Relaxed crystal structures

RhTe6 (R-3), relaxed in r2SCAN+rVV10:
{"group": "R-3", "cell": {"a": 11.124, "c": 5.407}, "sites": [["Rh", "3a", 0, 0, 0], ["Te", "18f", 0.2128, 0.0436, 0.2895]]}

RhTe4 (Ccce), relaxed in r2SCAN+rVV10:
{"group": "Ccce", "origin": 2, "cell": {"a": 6.183, "b": 13.966, "c": 6.249}, "sites": [["Rh", "4a", 0, 0.25, 0.25], ["Te", "16i", 0.3225, 0.132, 0.0804]]}

RhTe3 (Im-3), relaxed in r2SCAN+rVV10:
{"group": "Im-3", "cell": {"a": 9.57}, "sites": [["Rh", "8c", 0.25, 0.25, 0.25], ["Te", "24g", 0, 0.3242, 0.1497]]}

RhTe4 (P21/c), relaxed in r2SCAN+rVV10:
{"group": "P2_1/c", "cell": {"a": 6.593, "b": 6.417, "c": 6.531, "beta": 89.83}, "sites": [["Rh", "2a", 0, 0, 0], ["Te", "4e", 0.3714, 0.3378, 0.4526], ["Te", "4e", 0.8804, 0.1271, 0.6307]]}

RhTe8 (R-3), relaxed in r2SCAN+rVV10:
{"group": "R-3", "cell": {"a": 9.633, "c": 10.442}, "sites": [["Rh", "3b", 0, 0, 0.5], ["Te", "6c", 0, 0, 0.1257], ["Te", "18f", 0.0048, 0.2309, 0.3545]]}

RhTe8 (P-1), relaxed in r2SCAN+rVV10:
{"group": "P-1", "cell": {"a": 6.507, "b": 6.618, "c": 6.471, "alpha": 88.93, "beta": 88.8, "gamma": 80.04}, "sites": [["Rh", "1h", 0.5, 0.5, 0.5], ["Te", "2i", 0.1193, 0.0689, 0.2083], ["Te", "2i", 0.3458, 0.6551, 0.1392], ["Te", "2i", 0.1249, 0.484, 0.6735], ["Te", "2i", 0.5137, 0.1424, 0.3262]]}

RhTe3 (Pnnm), relaxed in r2SCAN+rVV10:
{"group": "Pnnm", "cell": {"a": 5.383, "b": 6.467, "c": 11.84}, "sites": [["Rh", "4e", 0, 0, 0.3306], ["Te", "4g", 0.2105, 0.3651, 0], ["Te", "8h", 0.2106, 0.3705, 0.3372]]}

RhTe3 (P21/c), relaxed in r2SCAN+rVV10:
{"group": "P2_1/c", "cell": {"a": 9.622, "b": 6.398, "c": 6.577, "beta": 91.78}, "sites": [["Rh", "4e", 0.6691, 0.0036, 0.3309], ["Te", "4e", 0.0739, 0.3356, 0.1067], ["Te", "4e", 0.7567, 0.3667, 0.4742], ["Te", "4e", 0.4072, 0.3735, 0.8067]]}

RhTe4 (P21/c), relaxed in r2SCAN:
{"group": "P2_1/c", "cell": {"a": 6.696, "b": 6.476, "c": 6.585, "beta": 92.21}, "sites": [["Rh", "2a", 0, 0, 0], ["Te", "4e", 0.368, 0.34, 0.4696], ["Te", "4e", 0.8849, 0.1278, 0.6262]]}

RhTe3 (Pnnm), relaxed in PBEsol:
{"group": "Pnnm", "cell": {"a": 5.337, "b": 6.403, "c": 11.695}, "sites": [["Rh", "4e", 0, 0, 0.3304], ["Te", "4g", 0.211, 0.3594, 0], ["Te", "8h", 0.2151, 0.369, 0.3394]]}
